Relaxed surfaces of Ag2HgTeBr2 (Cmc21)

Miller indices refer to the conventional cell with roughly a = 14.9 Å, b = 7.0 Å, c = 7.0 Å. A slab's termination, or an adsorbate's site, needn't be the most stable one. Unless it was free, the lattice is the bulk crystal's, which may come from another functional.

A (110) slab (8 Ag, 8 Br, 4 Hg and 4 Te atoms), relaxed in r2SCAN with the first 10 atoms held:
24
Lattice="7.0169 0 0 0 8.2547 0 0 0 26.2422" pbc="T T F"
Hg 2.787 3.853 10.765
Hg 6.296 3.74 11.005
Br 0.879 0.769 11.403
Ag 3.513 0.35 12.168
Te 4.394 2.946 12.699
Br 0.879 5.335 13.543
Ag 0.005 7.859 13.759
Ag 3.513 5.016 14.354
Br 4.387 7.54 14.57
Te 0.886 1.674 15.414
Br 0.817 8.235 7.159
Ag 6.887 2.057 8.409
Br 4.247 2.382 8.397
Ag 2.775 0.223 8.924
Te 0.891 4.581 9.036
Ag 7.007 7.195 9.559
Br 4.372 6.817 10.316
Ag 7.002 4.242 15.951
Br 4.348 3.86 16.729
Hg 6.31 0.466 17.214
Hg 2.804 1.032 17.162
Br 0.762 6.082 17.698
Ag 3.456 6.15 17.668
Te 4.413 0.025 19.04

A (110) slab (8 Ag, 8 Br, 4 Hg and 4 Te atoms), relaxed in r2SCAN with the first 10 atoms held:
24
Lattice="7.0169 0 0 0 8.2547 0 0 0 28.1133" pbc="T T F"
Br 0.879 0.769 11.403
Ag 3.513 0.35 12.168
Te 4.394 2.946 12.699
Br 0.879 5.335 13.543
Ag 0.005 7.859 13.759
Ag 3.513 5.016 14.354
Br 4.387 7.54 14.57
Te 0.886 1.674 15.414
Ag 0.005 4.271 15.946
Br 4.387 3.852 16.71
Br 0.157 0.21 6.978
Ag 0.546 2.34 8.205
Te 0.892 4.793 9.115
Ag 6.66 7.681 9.392
Br 4.448 6.715 10.521
Hg 2.706 4.012 10.918
Hg 6.233 3.969 11.046
Hg 2.724 0.651 17.067
Hg 6.215 0.609 17.195
Br 0.939 6.16 17.592
Ag 3.151 5.194 18.721
Te 4.401 8.082 18.998
Ag 4.054 2.281 19.908
Br 3.666 4.411 21.135

A (010) slab (12 Ag, 12 Br, 6 Hg and 6 Te atoms), relaxed in r2SCAN with the first 18 atoms held:
36
Lattice="7.0169 0 0 0 14.9496 0 0 0 26.6524" pbc="T T F"
Te 0.886 7.475 11.323
Br 0.879 2.521 11.578
Br 4.387 4.953 11.572
Br 4.387 9.996 11.572
Br 0.879 12.428 11.578
Te 4.394 0 11.827
Ag 3.513 2.577 12.448
Ag 3.513 12.373 12.448
Hg 2.787 7.475 13.194
Hg 6.296 7.475 13.458
Ag 0.005 2.577 14.205
Ag 0.005 12.373 14.205
Te 0.886 0 14.825
Br 4.387 2.521 15.075
Br 0.879 4.953 15.08
Br 0.879 9.996 15.08
Br 4.387 12.428 15.075
Te 4.394 7.475 15.329
Te 0.906 14.939 7.831
Ag 0.253 2.588 8.148
Br 0.843 5.102 8.066
Br 4.458 2.413 8.243
Ag 2.789 4.028 9.542
Hg 2.829 0.267 9.656
Hg 6.309 14.856 9.957
Ag 6.985 4.911 10.661
Ag 7.015 10.032 12.251
Ag 3.507 10.032 14.401
Ag 3.477 4.911 15.991
Hg 2.8 14.856 16.695
Hg 6.337 0.267 16.996
Ag 6.298 4.028 17.111
Br 0.95 2.413 18.409
Ag 3.762 2.588 18.505
Br 4.351 5.102 18.587
Te 4.415 14.939 18.821

A (100) slab (8 Ag, 8 Br, 4 Hg and 4 Te atoms), relaxed in r2SCAN with the first 8 atoms held:
24
Lattice="7.0169 0 0 0 7.0049 0 0 0 26.8282" pbc="T T F"
Hg 2.787 0.132 12.153
Te 0.886 2.003 12.153
Te 4.394 5.002 12.153
Hg 6.296 6.873 12.153
Br 4.387 1.754 14.675
Ag 0.005 2.624 14.73
Ag 3.513 4.381 14.73
Br 0.879 5.251 14.675
Br 0.827 1.638 7.078
Br 4.335 5.367 7.078
Ag 2.616 0.048 8.311
Ag 6.124 6.957 8.311
Ag 0.702 2.547 9.479
Ag 4.21 4.458 9.479
Br 4.383 1.676 9.739
Br 0.875 5.329 9.739
Ag 3.784 0.922 17.115
Br 0.951 1.795 17.093
Br 4.459 5.21 17.093
Ag 0.276 6.083 17.115
Hg 6.212 3.432 19.399
Hg 2.704 3.573 19.399
Te 4.384 1.52 19.707
Te 0.875 5.485 19.707

A (100) slab (16 Ag, 16 Br, 8 Hg and 8 Te atoms), relaxed in r2SCAN:
48
Lattice="7.0169 0 0 0 14.0098 0 0 0 29.3496" pbc="T T F"
Te 4.435 8.526 7.048
Te 0.926 12.489 7.048
Hg 6.262 10.439 7.281
Hg 2.753 10.576 7.281
Br 1.002 8.662 9.601
Br 4.511 12.353 9.601
Ag 3.847 7.981 9.659
Ag 0.338 13.033 9.659
Br 0.884 1.746 9.753
Br 4.392 5.259 9.753
Ag 2.913 0.259 10.517
Ag 6.421 6.746 10.517
Ag 0.098 9.417 12.019
Ag 3.607 11.597 12.019
Ag 0.023 2.618 12.089
Ag 3.532 4.387 12.089
Br 4.386 8.884 12.111
Br 0.878 12.13 12.111
Br 4.374 1.736 12.26
Br 0.865 5.268 12.26
Hg 2.816 0.18 14.675
Te 0.876 2.012 14.675
Te 4.385 4.993 14.675
Hg 6.324 6.825 14.675
Hg 2.77 7.109 14.675
Te 0.886 8.996 14.675
Te 4.395 12.018 14.675
Hg 6.279 13.906 14.675
Br 4.374 1.736 17.09
Br 0.865 5.268 17.09
Br 4.386 8.884 17.239
Br 0.878 12.13 17.239
Ag 0.023 2.618 17.261
Ag 3.532 4.387 17.261
Ag 0.098 9.417 17.331
Ag 3.607 11.597 17.331
Ag 2.913 0.259 18.833
Ag 6.421 6.746 18.833
Br 0.884 1.746 19.596
Br 4.392 5.259 19.596
Ag 3.847 7.981 19.69
Br 1.002 8.662 19.748
Br 4.511 12.353 19.748
Ag 0.338 13.033 19.69
Hg 6.262 10.439 22.069
Hg 2.753 10.576 22.069
Te 4.435 8.526 22.301
Te 0.926 12.489 22.301
